Relaxed structures: P-3m1 PdTe2(0001) on P63/mmc MoTe2(0001)

3 cells of PdTe2(0001) on 4 of MoTe2(0001), with [01-10] along [11-20]; the film is strained by +0.9% and +0.9% in the plane and −1.0% along its normal. The learned potential PET-MAD placed the film on the substrate, for up to three pairs of terminations. DFT then relaxed up to 6 Å on each side of the interface, with the rest of the substrate held and the rest of the film rigid, and the same atoms of each slab alone.

The interface (16 Mo, 9 Pd and 50 Te atoms), relaxed in r2SCAN+rVV10:
75
Lattice="7.0916 0 0 -3.5458 6.1415 0 0 0 56" pbc="T T F"
Te 1.768 1.024 7.446
Te 5.314 1.024 7.446
Te -0.005 4.094 7.446
Te 3.541 4.094 7.446
Mo -0.007 2.048 9.235
Mo 3.539 2.048 9.235
Mo -1.78 5.119 9.235
Mo 1.766 5.119 9.235
Te 1.767 1.024 11.029
Te 5.313 1.024 11.029
Te -0.006 4.094 11.029
Te 3.54 4.094 11.029
Te 0 2.047 14.507
Te 3.546 2.047 14.507
Te -1.773 5.118 14.507
Te 1.773 5.118 14.507
Mo 1.773 1.024 16.302
Mo 5.319 1.024 16.302
Mo 0 4.094 16.302
Mo 3.546 4.094 16.302
Te 0 2.047 18.098
Te 3.546 2.047 18.098
Te -1.773 5.118 18.098
Te 1.773 5.118 18.098
Te 1.773 1.024 21.627
Te 5.319 1.024 21.627
Te 0 4.094 21.627
Te 3.546 4.094 21.627
Mo 0 2.047 23.422
Mo 3.546 2.047 23.422
Mo -1.773 5.118 23.422
Mo 1.773 5.118 23.422
Te 1.773 1.024 25.217
Te 5.319 1.024 25.217
Te 0 4.094 25.217
Te 3.546 4.094 25.217
Te 0.001 2.041 28.686
Te 3.548 2.062 28.686
Te -1.752 5.122 28.686
Te 1.781 5.122 28.682
Mo 1.781 1.027 30.477
Mo 5.31 1.023 30.478
Mo 0.02 4.087 30.478
Mo 3.559 4.115 30.478
Te -0.005 2.032 32.261
Te 3.543 2.072 32.261
Te -1.741 5.12 32.261
Te 1.781 5.123 32.283
Te 4.174 0.964 35.712
Te 0.614 3.103 35.711
Te 4.087 5.093 35.712
Pd 1.776 1.006 37.006
Pd 5.322 3.054 37.025
Pd 1.776 5.098 37.099
Te -0.573 1.025 38.372
Te 2.968 3.039 38.378
Te -0.604 5.108 38.378
Te 4.122 0.978 40.797
Te 0.577 3.025 40.797
Te 4.122 5.072 40.797
Pd 1.758 0.98 42.144
Pd 5.304 3.027 42.144
Pd 1.758 5.074 42.144
Te 6.489 0.981 43.491
Te 2.943 3.028 43.491
Te -0.603 5.075 43.491
Te 4.12 0.973 45.918
Te 0.574 3.02 45.918
Te 4.12 5.067 45.918
Pd 1.756 0.974 47.241
Pd 5.302 3.021 47.241
Pd 1.756 5.069 47.241
Te 6.484 0.974 48.586
Te 2.938 3.021 48.586
Te -0.608 5.068 48.586

The strained slab of P-3m1 PdTe2(0001) alone (9 Pd and 18 Te atoms), relaxed in r2SCAN+rVV10:
27
Lattice="7.0916 0 0 -3.5458 6.1415 0 0 0 25.92" pbc="T T F"
Te 4.142 1.011 6.521
Te 0.595 3.058 6.521
Te 4.143 5.104 6.52
Pd 1.777 1.011 7.862
Pd 5.323 3.058 7.863
Pd 1.779 5.107 7.862
Te 6.506 1.012 9.185
Te 2.959 3.058 9.183
Te -0.586 5.106 9.184
Te 4.14 1.009 11.612
Te 0.594 3.057 11.612
Te 4.14 5.104 11.612
Pd 1.776 1.011 12.958
Pd 5.322 3.058 12.958
Pd 1.776 5.105 12.958
Te -0.585 1.012 14.305
Te 2.961 3.059 14.305
Te -0.585 5.107 14.305
Te 4.137 1.005 16.732
Te 0.591 3.052 16.732
Te 4.137 5.099 16.732
Pd 1.774 1.006 18.055
Pd 5.32 3.053 18.055
Pd 1.774 5.1 18.055
Te 6.502 1.005 19.4
Te 2.956 3.053 19.4
Te -0.59 5.1 19.4
